Relaxed point defects in SnMg4Ge11Se24 (P312)

Each is one defect in a periodic cell, named by the atoms that it adds and removes. Nearby atoms may have rearranged, and its site needn't be the most stable one. Unless it was free, the lattice is the bulk crystal's, which may come from another functional.

One interstitial Mg atom (Ge33Mg13Se72Sn3, charge +1, atomic moments summing to 0.7 μB), loosely relaxed in r2SCAN+rVV10:
121
Lattice="9.7212 5.6125 0 0 11.2251 0 0 0 26.551" pbc="T T T"
Ge 3.22 1.896 1.164
Ge 6.463 7.506 1.161
Ge 9.698 13.119 1.159
Se 5.324 5.525 1.734
Se 2.254 7.459 1.745
Se 8.739 7.459 1.75
Se 2.08 11.144 1.743
Se 8.561 11.142 1.749
Se 5.5 13.076 1.739
Se 8.56 15.09 1.747
Se 2.084 3.866 1.762
Se 5.328 9.478 1.756
Se 4.335 7.645 4.871
Se 1.158 9.321 4.876
Se 4.177 11.269 4.884
Se 1.041 2.1 4.982
Se 4.483 3.716 4.959
Se 0.925 5.583 4.976
Se 7.396 5.577 4.953
Se 7.732 9.334 4.981
Se 7.523 13.32 4.958
Ge 3.229 5.657 5.479
Ge 9.695 5.659 5.48
Ge 6.46 11.269 5.48
Ge 3.221 9.411 6.417
Mg 3.262 1.941 6.622
Ge 6.459 3.791 6.638
Mg 6.478 7.499 6.614
Mg 9.681 13.161 6.612
Ge 9.706 9.414 6.672
Ge 3.25 5.63 7.863
Ge 9.665 5.665 7.861
Ge 6.491 11.311 7.863
Se 2.097 7.64 8.341
Se 5.308 9.314 8.326
Se 2.27 11.204 8.33
Se 2.006 3.68 8.363
Se 5.553 5.537 8.37
Se 8.597 7.706 8.364
Se 8.803 11.181 8.364
Se 5.372 13.316 8.372
Se 8.466 14.924 8.362
Mg 3.243 9.372 10.009
Se 0.879 1.792 11.636
Se 7.746 5.534 11.636
Se 4.203 7.435 11.593
Se 1.055 9.482 11.625
Se 7.553 9.561 11.617
Se 4.437 11.177 11.6
Se 7.416 12.995 11.646
Se 4.261 3.93 11.672
Se 1.278 5.493 11.664
Ge 3.173 1.878 12.125
Ge 0.001 7.422 12.134
Ge 6.505 7.507 12.084
Mg 9.695 9.345 13.349
Mg 6.48 14.945 13.327
Ge 9.663 5.711 13.424
Mg 3.248 9.335 13.414
Ge 6.576 11.192 13.437
Ge 3.126 5.476 13.486
Ge 0.017 7.494 14.505
Ge 6.44 7.483 14.46
Ge 3.233 13.052 14.497
Se 5.236 5.522 15.014
Se 1.972 11.137 15.047
Se 5.53 12.96 15.038
Se 8.637 15.128 15.029
Se 2.117 3.828 15.108
Se 2.314 7.339 15.061
Se 8.728 7.395 15.075
Se 5.403 9.505 15.062
Se 8.533 11.158 15.094
Se 1.072 2.065 18.193
Se 4.512 3.68 18.187
Se 0.943 5.55 18.195
Se 7.419 5.55 18.185
Se 4.319 7.678 18.187
Se 1.268 9.288 18.19
Se 7.751 9.289 18.195
Se 4.18 11.163 18.185
Se 7.553 13.291 18.186
Ge 0.004 0.008 18.69
Ge 3.25 5.623 18.693
Ge 6.487 11.235 18.69
Mg 3.26 1.882 19.883
Ge 0.002 3.758 19.897
Ge 6.487 3.76 19.887
Mg 0.019 7.494 19.887
Mg 6.501 7.495 19.887
Ge 3.245 9.367 19.886
Ge 0.012 0.022 21.063
Ge 3.253 5.633 21.068
Ge 6.493 11.248 21.065
Se 2.013 3.68 21.569
Se 5.567 5.504 21.57
Se 2.169 7.669 21.573
Se 8.647 7.668 21.575
Se 5.253 9.296 21.566
Se 2.325 11.115 21.564
Se 8.806 11.12 21.573
Se 5.408 13.283 21.569
Se 8.494 14.906 21.566
Se 0.94 1.891 24.757
Se 4.347 3.865 24.764
Se 1.152 5.54 24.76
Se 7.636 5.546 24.758
Se 4.182 7.501 24.756
Se 1.11 9.477 24.764
Se 7.593 9.476 24.768
Se 4.391 11.157 24.765
Se 7.426 13.111 24.751
Ge 3.216 1.884 25.347
Ge 6.459 7.494 25.344
Ge 9.701 13.106 25.343
Mg 6.469 3.752 26.519
Sn 3.224 5.626 26.527
Sn 9.708 5.627 26.527
Mg 3.229 9.365 26.531
Mg 9.71 9.367 26.534
Sn 6.47 11.239 26.528

One interstitial Sn atom (Ge33Mg12Se72Sn4, charge +2), relaxed in r2SCAN+rVV10:
121
Lattice="9.7212 5.6125 0 0 11.2251 0 0 0 26.551" pbc="T T T"
Ge 3.245 1.884 1.113
Ge 0.007 7.5 1.116
Ge 6.482 7.502 1.116
Se 2.108 3.855 1.716
Se 5.335 5.528 1.693
Se 2.284 7.452 1.711
Se 8.761 7.454 1.712
Se 5.344 9.469 1.722
Se 2.096 11.138 1.702
Se 8.577 11.141 1.7
Se 5.522 13.065 1.704
Se 8.587 15.079 1.718
Se 1.011 2.082 4.812
Se 4.447 3.682 4.791
Se 0.933 5.514 4.799
Se 7.415 5.597 4.787
Se 4.28 7.709 4.829
Se 1.265 9.298 4.839
Se 7.746 9.333 4.823
Se 4.156 11.164 4.849
Se 7.55 13.272 4.81
Ge 0.003 0.012 5.345
Ge 3.222 5.655 5.331
Ge 6.452 11.24 5.378
Ge 6.464 3.8 6.295
Mg 3.152 1.889 6.469
Mg 0.057 7.425 6.461
Mg 6.503 7.59 6.461
Ge 3.221 9.388 6.55
Ge 9.699 9.375 6.547
Ge 0.032 0.109 7.727
Ge 3.147 5.634 7.711
Ge 6.519 11.193 7.759
Se 5.503 5.616 8.087
Se 8.597 14.892 8.089
Se 5.312 13.199 8.164
Se 1.995 3.657 8.265
Se 2.128 7.677 8.268
Se 8.595 7.686 8.281
Se 5.238 9.28 8.265
Se 2.326 11.143 8.261
Se 8.813 11.128 8.285
Sn 6.507 14.963 10.024
Se 0.941 1.752 11.731
Se 1.284 5.503 11.697
Se 7.756 5.558 11.741
Se 4.153 7.372 11.688
Se 1.1 9.529 11.688
Se 4.529 11.073 11.719
Se 7.471 12.963 11.717
Se 4.281 3.836 11.764
Se 7.53 9.51 11.752
Ge 0.068 7.473 12.172
Ge 6.43 7.475 12.219
Ge 3.239 12.978 12.221
Mg 0.018 3.703 13.431
Mg 3.24 9.314 13.407
Ge 3.191 5.675 13.521
Ge 0.111 11.199 13.532
Ge 6.404 11.047 13.568
Mg 6.507 14.908 13.572
Ge 6.511 7.415 14.592
Ge 3.269 13.099 14.594
Ge 9.698 13.069 14.552
Se 2.157 3.882 15.149
Se 5.228 5.511 15.149
Se 2.28 7.369 15.148
Se 8.501 11.112 15.132
Se 8.805 7.345 15.165
Se 5.376 9.419 15.181
Se 2.059 11.135 15.161
Se 5.564 12.908 15.155
Se 8.682 15.104 15.162
Se 1.062 2.058 18.245
Se 4.497 3.661 18.239
Se 0.923 5.544 18.236
Se 7.407 5.54 18.232
Se 4.299 7.67 18.246
Se 1.259 9.274 18.242
Se 7.738 9.273 18.24
Se 4.165 11.153 18.239
Se 7.543 13.283 18.24
Ge 3.232 5.609 18.74
Ge 9.715 5.611 18.741
Ge 6.476 11.223 18.737
Ge 6.469 3.748 19.943
Mg 0.006 7.487 19.938
Mg 6.484 7.482 19.936
Ge 9.709 9.366 19.946
Mg 3.246 13.096 19.94
Ge 3.226 9.365 19.951
Ge 3.24 5.625 21.118
Ge 9.719 5.629 21.119
Ge 6.481 11.238 21.116
Se 1.999 3.67 21.621
Se 5.558 5.495 21.624
Se 2.153 7.663 21.627
Se 8.631 7.666 21.627
Se 5.239 9.283 21.619
Se 2.314 11.112 21.628
Se 8.797 11.113 21.625
Se 5.396 13.276 21.624
Se 8.479 14.897 21.621
Se 0.961 1.888 24.712
Se 4.372 3.852 24.722
Se 1.165 5.525 24.709
Se 7.65 5.526 24.712
Se 4.2 7.502 24.707
Se 1.132 9.466 24.724
Se 7.614 9.464 24.724
Se 4.408 11.133 24.708
Se 7.44 13.111 24.712
Ge 6.478 7.481 25.299
Ge 3.241 13.09 25.295
Ge 9.719 13.096 25.299
Sn 0.004 0.008 26.474
Mg 0.009 3.747 26.486
Mg 6.49 3.748 26.484
Sn 3.241 5.624 26.467
Mg 3.247 9.358 26.486
Sn 6.481 11.23 26.472

One interstitial Sn atom (Ge33Mg12Se72Sn4, charge +4), relaxed in r2SCAN+rVV10:
121
Lattice="9.7212 5.6125 0 0 11.2251 0 0 0 26.551" pbc="T T T"
Ge 3.245 1.882 1.123
Ge 0.011 7.501 1.128
Ge 6.485 7.503 1.127
Se 2.116 3.855 1.727
Se 5.337 5.533 1.707
Se 2.286 7.45 1.72
Se 8.761 7.453 1.72
Se 5.353 9.472 1.731
Se 2.091 11.142 1.715
Se 8.577 11.148 1.713
Se 5.519 13.063 1.717
Se 8.59 15.078 1.725
Se 4.429 3.671 4.819
Se 7.418 5.614 4.825
Se 7.57 13.259 4.836
Se 1.001 2.066 4.871
Se 0.96 5.504 4.855
Se 4.295 7.701 4.911
Se 1.259 9.283 4.912
Se 7.744 9.35 4.87
Se 4.154 11.179 4.916
Ge 3.239 5.649 5.408
Ge 0.001 11.22 5.412
Ge 6.449 11.247 5.438
Ge 6.467 3.793 6.236
Mg 3.138 1.899 6.524
Mg 0.058 7.399 6.516
Mg 6.523 7.603 6.517
Ge 3.228 9.392 6.591
Ge 9.696 9.374 6.577
Ge 0.033 0.128 7.801
Ge 3.123 5.621 7.796
Ge 6.544 11.176 7.828
Se 5.492 5.552 8.186
Se 5.365 13.207 8.246
Se 8.553 14.925 8.178
Se 1.982 3.641 8.319
Se 2.129 7.681 8.322
Se 8.587 7.696 8.325
Se 5.242 9.278 8.323
Se 2.33 11.143 8.311
Se 8.835 11.119 8.333
Sn 6.505 14.967 9.974
Se 7.51 13.037 11.523
Se 4.352 3.795 11.632
Se 7.671 5.543 11.594
Se 1.125 9.571 11.642
Se 0.953 1.743 11.702
Se 1.302 5.5 11.676
Se 4.104 7.379 11.67
Se 7.526 9.518 11.748
Se 4.578 11.042 11.719
Ge 0.102 7.509 12.072
Ge 6.386 7.482 12.142
Ge 3.272 12.951 12.152
Mg 0.032 3.696 13.391
Mg 3.233 9.31 13.395
Ge 0.223 11.179 13.546
Mg 6.499 14.911 13.508
Ge 3.151 5.769 13.566
Ge 6.326 10.94 13.642
Ge 6.512 7.366 14.517
Ge 3.295 13.116 14.529
Ge 9.655 13.088 14.452
Se 2.169 3.883 15.108
Se 5.213 5.495 15.111
Se 8.806 7.308 15.089
Se 8.488 11.115 15.052
Se 5.587 12.894 15.102
Se 8.673 15.12 15.092
Se 2.212 7.411 15.155
Se 5.354 9.335 15.207
Se 2.118 11.15 15.161
Se 1.054 2.064 18.206
Se 4.491 3.662 18.225
Se 0.923 5.545 18.221
Se 7.402 5.547 18.204
Se 4.289 7.668 18.233
Se 1.252 9.283 18.226
Se 7.739 9.285 18.213
Se 4.167 11.15 18.223
Se 7.54 13.285 18.222
Ge 3.229 5.609 18.729
Ge 9.708 5.621 18.699
Ge 6.474 11.226 18.719
Ge 6.458 3.739 19.927
Mg 0 7.492 19.923
Mg 6.48 7.488 19.914
Ge 3.217 9.364 19.942
Ge 9.699 9.381 19.929
Mg 3.243 13.093 19.922
Ge 3.234 5.626 21.114
Ge 9.713 5.638 21.089
Ge 6.476 11.238 21.102
Se 1.988 3.676 21.601
Se 5.552 5.49 21.596
Se 2.148 7.666 21.609
Se 8.628 7.673 21.594
Se 5.232 9.288 21.597
Se 2.304 11.113 21.604
Se 8.79 11.114 21.604
Se 5.392 13.277 21.602
Se 8.474 14.912 21.594
Se 0.964 1.886 24.726
Se 4.369 3.854 24.738
Se 1.173 5.535 24.729
Se 7.652 5.531 24.733
Se 4.203 7.499 24.725
Se 1.128 9.47 24.74
Se 7.61 9.47 24.741
Se 4.414 11.14 24.727
Se 7.443 13.112 24.728
Ge 6.481 7.485 25.305
Ge 3.24 13.092 25.303
Ge 9.719 13.099 25.305
Sn 0.004 0.011 26.486
Mg 6.488 3.748 26.497
Mg 0.013 3.75 26.495
Sn 3.247 5.623 26.481
Mg 3.25 9.362 26.5
Sn 6.482 11.237 26.485

One interstitial Sn atom (Ge33Mg12Se72Sn4, charge -2), relaxed in r2SCAN+rVV10:
121
Lattice="9.7212 5.6125 0 0 11.2251 0 0 0 26.551" pbc="T T T"
Ge 3.248 1.901 0.744
Ge 0.008 7.506 1.023
Ge 6.492 7.515 1.031
Se 2.103 3.849 1.468
Se 2.121 11.166 1.479
Se 5.508 13.1 1.466
Se 5.352 5.523 1.571
Se 2.292 7.472 1.596
Se 8.776 7.479 1.584
Se 5.337 9.485 1.585
Se 8.588 11.138 1.597
Se 8.575 15.087 1.609
Sn 3.257 13.082 3.776
Se 0.908 5.565 5.055
Se 7.449 5.566 5.134
Se 1.233 9.208 5.118
Se 7.625 9.243 5.054
Se 7.579 13.228 5.054
Se 1.009 1.975 5.185
Se 4.497 3.729 5.172
Se 4.322 7.598 5.165
Se 4.214 11.103 5.249
Ge 3.142 5.638 5.669
Ge 6.564 11.224 5.656
Ge 9.714 16.715 5.679
Mg 6.496 7.472 6.839
Mg 9.702 13.05 6.792
Ge 3.178 9.203 7.012
Ge 9.639 9.422 7
Ge 6.593 14.972 7.015
Mg 3.228 13.065 7.112
Ge 3.28 5.562 8.049
Ge 6.451 11.206 8.044
Ge 9.718 5.632 8.068
Se 5.555 5.579 8.634
Se 2.092 7.548 8.581
Se 8.538 7.582 8.627
Se 5.316 9.221 8.618
Se 8.741 11.197 8.626
Se 5.393 13.218 8.632
Se 8.603 14.846 8.594
Se 2.049 3.67 8.662
Se 2.275 11.093 8.653
Se 0.935 1.811 11.67
Se 4.307 3.917 11.682
Se 1.235 5.545 11.676
Se 7.727 5.535 11.676
Se 4.179 7.411 11.669
Se 1.064 9.521 11.685
Se 7.542 9.533 11.675
Se 4.478 11.151 11.674
Se 7.413 13.029 11.678
Ge 3.235 1.872 12.18
Ge 6.479 7.482 12.178
Ge 9.71 13.095 12.195
Mg 0.002 3.75 13.37
Mg 6.481 3.745 13.374
Ge 3.229 5.621 13.36
Ge 9.71 5.625 13.356
Mg 3.245 9.352 13.367
Ge 6.469 11.229 13.361
Ge 3.233 1.882 14.544
Ge 6.479 7.493 14.541
Ge 9.719 13.107 14.556
Se 2.154 3.908 15.071
Se 5.25 5.55 15.064
Se 2.303 7.375 15.066
Se 8.783 7.377 15.057
Se 5.392 9.516 15.068
Se 2.006 11.158 15.053
Se 8.488 11.158 15.06
Se 5.537 12.983 15.061
Se 8.639 15.134 15.072
Se 1.087 2.034 18.105
Se 4.465 3.665 18.092
Se 0.923 5.567 18.103
Se 7.424 5.563 18.094
Se 4.308 7.652 18.109
Se 1.241 9.27 18.108
Se 7.716 9.267 18.091
Se 4.172 11.167 18.113
Se 7.558 13.259 18.095
Ge 3.227 5.609 18.607
Ge 9.72 5.612 18.608
Ge 6.483 11.223 18.598
Mg 3.249 1.88 19.796
Ge 6.468 3.755 19.789
Mg 6.487 7.476 19.781
Ge 3.231 9.362 19.787
Ge 9.71 9.36 19.775
Mg 9.715 13.098 19.802
Ge 0.001 0.004 20.978
Ge 3.242 5.624 20.976
Ge 6.476 11.236 20.968
Se 2.025 3.67 21.489
Se 5.543 5.541 21.499
Se 2.141 7.649 21.487
Se 8.614 7.639 21.473
Se 5.271 9.266 21.467
Se 2.311 11.132 21.488
Se 8.779 11.128 21.492
Se 5.37 13.246 21.498
Se 8.516 14.891 21.504
Se 0.933 1.893 24.508
Se 4.384 3.89 24.532
Se 4.43 11.127 24.508
Se 1.168 5.55 24.584
Se 7.631 5.541 24.574
Se 4.217 7.515 24.576
Se 7.617 9.45 24.567
Se 1.138 9.464 24.593
Se 7.472 13.123 24.568
Ge 3.238 1.875 24.953
Ge 0.009 7.497 25.199
Ge 6.483 7.491 25.207
Mg 6.508 3.767 26.325
Sn 9.696 5.616 26.334
Sn 3.252 5.659 26.333
Mg 3.261 9.354 26.338
Mg 9.709 9.373 26.327
Sn 6.517 11.228 26.325

One interstitial Sn atom (Ge33Mg12Se72Sn4, charge +1, atomic moments summing to 0.7 μB), loosely relaxed in r2SCAN+rVV10:
121
Lattice="9.7212 5.6125 0 0 11.2251 0 0 0 26.551" pbc="T T T"
Ge 3.245 1.886 1.107
Ge 0.006 7.498 1.112
Ge 6.486 7.499 1.111
Se 2.097 3.854 1.693
Se 5.334 5.529 1.688
Se 2.282 7.455 1.704
Se 8.766 7.465 1.692
Se 5.346 9.464 1.712
Se 2.098 11.14 1.693
Se 8.582 11.133 1.679
Se 5.52 13.068 1.697
Se 8.589 15.079 1.707
Se 1.035 2.076 4.848
Se 4.391 3.681 4.753
Se 0.928 5.534 4.835
Se 7.431 5.652 4.755
Se 7.737 9.316 4.848
Se 7.591 13.226 4.754
Se 4.277 7.697 4.862
Se 1.267 9.307 4.864
Se 4.176 11.165 4.872
Ge 3.221 5.642 5.37
Ge 9.712 5.627 5.36
Ge 6.474 11.248 5.384
Ge 6.464 3.792 6.228
Mg 3.192 1.917 6.474
Mg 0.014 7.452 6.472
Mg 6.513 7.553 6.478
Ge 9.703 9.381 6.54
Ge 3.228 9.386 6.584
Ge 0.043 0.089 7.741
Ge 3.155 5.652 7.746
Ge 6.504 11.199 7.765
Se 5.471 5.693 8.219
Se 8.683 14.885 8.231
Se 1.997 3.671 8.274
Se 2.102 7.689 8.267
Se 8.616 7.678 8.276
Se 5.26 9.253 8.256
Se 8.801 11.128 8.285
Se 2.344 11.175 8.254
Se 5.263 13.139 8.286
Sn 6.5 3.758 9.909
Se 0.942 1.75 11.728
Se 1.27 5.502 11.696
Se 7.746 5.537 11.74
Se 4.156 7.375 11.69
Se 1.095 9.519 11.694
Se 7.535 9.501 11.739
Se 4.516 11.076 11.715
Se 7.456 12.974 11.727
Se 4.288 3.848 11.757
Ge 0.055 7.465 12.191
Ge 6.438 7.466 12.223
Ge 3.239 12.991 12.225
Mg 0.017 3.7 13.429
Mg 3.243 9.313 13.409
Ge 3.201 5.653 13.49
Ge 6.425 11.079 13.521
Ge 0.091 11.194 13.507
Mg 6.499 14.911 13.54
Ge 6.507 7.42 14.594
Ge 3.264 13.097 14.596
Ge 9.699 13.061 14.568
Se 2.155 3.876 15.146
Se 5.231 5.512 15.138
Se 2.283 7.352 15.127
Se 2.045 11.139 15.142
Se 8.499 11.106 15.126
Se 5.561 12.912 15.141
Se 8.672 15.097 15.15
Se 8.8 7.342 15.155
Se 5.395 9.438 15.15
Se 1.06 2.054 18.249
Se 4.494 3.659 18.239
Se 0.924 5.54 18.238
Se 7.409 5.535 18.24
Se 4.296 7.666 18.247
Se 1.255 9.276 18.247
Se 7.737 9.273 18.245
Se 4.169 11.152 18.243
Se 7.542 13.282 18.244
Ge 3.232 5.606 18.737
Ge 6.478 11.222 18.739
Ge 9.715 5.609 18.751
Mg 3.243 1.871 19.934
Ge 6.466 3.748 19.935
Mg 0.005 7.484 19.934
Mg 6.484 7.481 19.93
Ge 3.227 9.364 19.939
Ge 9.711 9.361 19.937
Ge 3.241 5.621 21.11
Ge 9.719 5.623 21.123
Ge 6.478 11.234 21.111
Se 1.999 3.67 21.61
Se 5.555 5.497 21.614
Se 2.155 7.658 21.612
Se 8.63 7.661 21.615
Se 5.239 9.278 21.608
Se 2.314 11.111 21.618
Se 8.793 11.11 21.611
Se 5.392 13.27 21.612
Se 8.478 14.894 21.611
Se 0.967 1.879 24.711
Se 4.367 3.858 24.726
Se 1.17 5.535 24.709
Se 7.65 5.529 24.717
Se 4.203 7.495 24.714
Se 1.127 9.47 24.732
Se 7.603 9.469 24.724
Se 4.412 11.138 24.715
Se 7.442 13.109 24.717
Ge 6.48 7.482 25.299
Ge 3.243 13.093 25.295
Ge 9.719 13.098 25.299
Sn 0.001 0.011 26.48
Mg 0.008 3.748 26.467
Mg 6.488 3.749 26.485
Sn 3.238 5.622 26.475
Mg 3.25 9.358 26.487
Sn 6.481 11.231 26.479

One interstitial Sn atom (Ge33Mg12Se72Sn4, charge -1, atomic moments summing to 0.7 μB), relaxed in r2SCAN+rVV10:
121
Lattice="9.7212 5.6125 0 0 11.2251 0 0 0 26.551" pbc="T T T"
Ge 3.253 1.9 0.743
Ge 0.012 7.513 1.02
Ge 6.495 7.514 1.023
Se 2.108 3.849 1.469
Se 2.122 11.155 1.459
Se 5.518 13.101 1.454
Se 5.349 5.527 1.569
Se 2.297 7.467 1.596
Se 8.782 7.475 1.57
Se 5.342 9.491 1.573
Se 8.585 11.143 1.581
Se 8.579 15.095 1.602
Sn 3.247 13.084 3.778
Se 7.445 5.549 5.142
Se 0.897 5.558 5.074
Se 1.241 9.205 5.129
Se 7.647 9.24 5.084
Se 7.568 13.23 5.066
Se 1.003 1.973 5.196
Se 4.487 3.731 5.174
Se 4.314 7.605 5.169
Se 4.212 11.09 5.244
Ge 3.137 5.638 5.671
Ge 6.558 11.219 5.664
Ge 9.713 16.71 5.683
Mg 6.491 7.461 6.844
Mg 9.701 13.053 6.802
Ge 3.174 9.198 7.012
Ge 9.636 9.433 7.016
Ge 6.605 14.958 7.017
Mg 3.227 13.068 7.109
Ge 3.275 5.568 8.049
Ge 6.444 11.202 8.047
Ge 0.001 0.02 8.068
Se 5.555 5.56 8.626
Se 2.094 7.554 8.588
Se 8.544 7.589 8.622
Se 5.302 9.217 8.613
Se 2.282 11.086 8.642
Se 8.738 11.192 8.628
Se 5.391 13.217 8.631
Se 8.599 14.851 8.606
Se 2.04 3.673 8.66
Se 0.933 1.803 11.675
Se 4.299 3.922 11.69
Se 1.245 5.549 11.679
Se 7.731 5.538 11.684
Se 4.176 7.413 11.674
Se 1.061 9.533 11.69
Se 7.539 9.539 11.684
Se 4.485 11.151 11.678
Se 7.416 13.025 11.687
Ge 3.235 1.869 12.185
Ge 6.477 7.484 12.181
Ge 9.715 13.1 12.198
Mg 0.005 3.749 13.37
Mg 6.482 3.746 13.377
Ge 3.232 5.624 13.365
Ge 9.708 5.623 13.363
Mg 3.245 9.354 13.372
Ge 6.468 11.231 13.366
Ge 3.238 1.882 14.548
Ge 6.481 7.49 14.544
Ge 9.718 13.112 14.559
Se 2.16 3.912 15.067
Se 5.246 5.548 15.064
Se 2.303 7.369 15.062
Se 8.787 7.372 15.054
Se 5.4 9.519 15.066
Se 2.002 11.162 15.053
Se 8.484 11.161 15.056
Se 5.545 12.98 15.061
Se 8.638 15.141 15.076
Se 1.075 2.047 18.115
Se 4.474 3.664 18.094
Se 0.921 5.556 18.106
Se 7.416 5.552 18.094
Se 4.301 7.662 18.114
Se 1.241 9.272 18.108
Se 7.722 9.268 18.097
Se 4.172 11.157 18.114
Se 7.556 13.266 18.098
Ge 3.229 5.607 18.603
Ge 9.714 5.611 18.606
Ge 6.484 11.224 18.598
Mg 3.251 1.88 19.793
Ge 6.471 3.75 19.785
Mg 6.484 7.475 19.78
Ge 3.225 9.363 19.785
Ge 9.709 9.362 19.776
Mg 9.717 13.1 19.799
Ge 0.003 0.004 20.975
Ge 3.24 5.624 20.972
Ge 6.473 11.236 20.967
Se 2.013 3.67 21.48
Se 5.546 5.522 21.485
Se 8.622 7.646 21.463
Se 2.144 7.652 21.481
Se 5.258 9.269 21.462
Se 2.317 11.126 21.482
Se 8.782 11.116 21.479
Se 5.376 13.254 21.492
Se 8.506 14.895 21.498
Se 0.933 1.89 24.511
Se 4.376 3.895 24.531
Se 4.441 11.127 24.509
Se 7.64 5.546 24.571
Se 1.175 5.555 24.581
Se 4.221 7.511 24.571
Se 1.129 9.474 24.593
Se 7.615 9.462 24.569
Se 7.468 13.119 24.571
Ge 3.24 1.874 24.951
Ge 0.009 7.497 25.197
Ge 6.486 7.494 25.2
Mg 6.507 3.775 26.318
Sn 9.698 5.617 26.331
Sn 3.254 5.661 26.331
Mg 3.263 9.349 26.326
Mg 9.716 9.378 26.319
Sn 6.517 11.231 26.32

One interstitial Ge atom (Ge34Mg12Se72Sn3, charge +2), relaxed in r2SCAN+rVV10:
121
Lattice="9.7212 5.6125 0 0 11.2251 0 0 0 26.551" pbc="T T T"
Ge 3.24 1.878 1.162
Ge 0.002 7.495 1.161
Ge 6.479 7.496 1.161
Se 5.337 5.521 1.747
Se 2.113 3.85 1.763
Se 2.279 7.446 1.751
Se 8.754 7.446 1.75
Se 5.352 9.467 1.769
Se 2.095 11.132 1.754
Se 8.575 11.137 1.751
Se 5.517 13.058 1.753
Se 8.592 15.077 1.761
Se 1.018 2.069 4.91
Se 4.458 3.671 4.894
Se 0.938 5.515 4.901
Se 7.41 5.587 4.887
Se 4.286 7.688 4.924
Se 1.264 9.292 4.932
Se 7.743 9.328 4.921
Se 4.167 11.163 4.937
Se 7.554 13.276 4.906
Ge 3.23 5.634 5.422
Ge 9.715 5.614 5.429
Ge 6.462 11.246 5.459
Ge 6.471 3.791 6.429
Mg 3.171 1.889 6.567
Mg 0.042 7.432 6.566
Mg 6.507 7.567 6.563
Ge 3.231 9.378 6.622
Ge 9.706 9.368 6.625
Ge 0.017 0.074 7.812
Ge 3.18 5.625 7.802
Ge 6.511 11.21 7.842
Se 5.531 5.562 8.229
Se 8.536 14.892 8.231
Se 1.996 3.659 8.339
Se 2.136 7.668 8.337
Se 8.61 7.678 8.345
Se 5.243 9.276 8.34
Se 2.323 11.133 8.325
Se 5.358 13.241 8.296
Se 8.813 11.117 8.356
Ge 6.51 14.957 10.079
Se 1.287 5.513 11.642
Se 7.729 5.554 11.643
Se 1.091 9.548 11.643
Se 7.46 12.998 11.627
Se 0.936 1.752 11.692
Se 4.302 3.841 11.654
Se 4.15 7.38 11.653
Se 7.528 9.53 11.709
Se 4.527 11.081 11.693
Ge 0.054 7.485 12.111
Ge 6.436 7.48 12.166
Ge 3.246 13.001 12.174
Mg 0.018 3.714 13.375
Mg 3.236 9.32 13.374
Ge 3.193 5.693 13.457
Ge 6.39 11.052 13.53
Ge 0.112 11.192 13.468
Mg 6.49 14.915 13.472
Ge 6.499 7.421 14.54
Ge 3.264 13.093 14.548
Ge 9.691 13.083 14.488
Se 2.167 3.889 15.074
Se 5.225 5.511 15.075
Se 8.794 7.33 15.084
Se 2.263 7.379 15.091
Se 5.371 9.419 15.143
Se 2.054 11.135 15.114
Se 8.495 11.127 15.062
Se 5.561 12.919 15.094
Se 8.663 15.114 15.078
Se 1.063 2.062 18.189
Se 4.496 3.665 18.19
Se 0.925 5.544 18.189
Se 7.41 5.541 18.188
Se 4.297 7.67 18.197
Se 1.259 9.28 18.195
Se 7.74 9.285 18.194
Se 4.169 11.159 18.19
Se 7.545 13.287 18.188
Ge 3.232 5.611 18.69
Ge 9.719 5.616 18.688
Ge 6.477 11.231 18.691
Ge 6.468 3.75 19.89
Mg 0.005 7.488 19.89
Mg 6.484 7.488 19.886
Ge 3.229 9.368 19.896
Ge 9.714 9.364 19.894
Mg 3.247 13.098 19.89
Ge 3.24 5.626 21.065
Ge 9.719 5.633 21.064
Ge 6.477 11.238 21.067
Se 2 3.675 21.567
Se 5.555 5.497 21.566
Se 2.159 7.663 21.571
Se 8.633 7.666 21.572
Se 5.238 9.286 21.569
Se 2.31 11.112 21.57
Se 8.791 11.109 21.568
Se 5.398 13.275 21.573
Se 8.477 14.908 21.562
Se 0.959 1.882 24.763
Se 4.37 3.851 24.773
Se 1.169 5.533 24.77
Se 7.654 5.527 24.765
Se 4.203 7.495 24.761
Se 1.134 9.468 24.773
Se 7.612 9.466 24.776
Se 4.41 11.14 24.765
Se 7.439 13.105 24.76
Ge 6.482 7.479 25.344
Ge 3.237 13.092 25.345
Ge 9.717 13.1 25.345
Sn 0.007 0.005 26.524
Mg 0.008 3.745 26.539
Sn 3.247 5.619 26.521
Mg 3.252 9.356 26.539
Sn 6.483 11.229 26.524
Mg 6.488 14.967 26.535
